Relaxed crystal structures

SrHF (P-62m), relaxed in r2SCAN:
{"group": "P-62m", "cell": {"a": 6.422, "c": 3.791}, "sites": [["Sr", "2c", "1/3", "2/3", 0], ["Sr", "1b", 0, 0, 0.5], ["F", "3f", 0.2564, 0, 0], ["H", "3g", 0.5863, 0, 0.5]]}

LiSrPd (P-6m2), relaxed in r2SCAN:
{"group": "P-6m2", "cell": {"a": 4.429, "c": 4.298}, "sites": [["Sr", "1a", 0, 0, 0], ["Pd", "1d", "1/3", "2/3", 0.5], ["Li", "1f", "2/3", "1/3", 0.5]]}

LiSrPd (P4/nmm), relaxed in r2SCAN:
{"group": "P4/nmm", "origin": 2, "cell": {"a": 4.281, "c": 7.744}, "sites": [["Sr", "2c", 0.25, 0.25, 0.6675], ["Li", "2a", 0.75, 0.25, 0], ["Pd", "2c", 0.25, 0.25, 0.2251]]}

SrHgIn (P63/mmc), relaxed in r2SCAN:
{"group": "P6_3/mmc", "cell": {"a": 5.021, "c": 7.994}, "sites": [["Sr", "2a", 0, 0, 0], ["Hg", "2c", "1/3", "2/3", 0.25], ["In", "2d", "1/3", "2/3", 0.75]]}

SrHF (P-62m), relaxed in r2SCAN:
{"group": "P-62m", "cell": {"a": 6.275, "c": 3.719}, "sites": [["Sr", "2c", "1/3", "2/3", 0], ["Sr", "1b", 0, 0, 0.5], ["H", "3f", 0.2527, 0, 0], ["F", "3g", 0.5836, 0, 0.5]]}

SrHF (P4/nmm), relaxed in r2SCAN:
{"group": "P4/nmm", "origin": 2, "cell": {"a": 3.671, "c": 6.345}, "sites": [["Sr", "2c", 0.25, 0.25, 0.2404], ["H", "2a", 0.75, 0.25, 0], ["F", "2c", 0.25, 0.25, 0.6342]]}

SrBrCl (P-62m), relaxed in r2SCAN:
{"group": "P-62m", "cell": {"a": 7.883, "c": 4.601}, "sites": [["Sr", "2c", "1/3", "2/3", 0], ["Sr", "1b", 0, 0, 0.5], ["Cl", "3f", 0.255, 0, 0], ["Br", "3g", 0.5902, 0, 0.5]]}
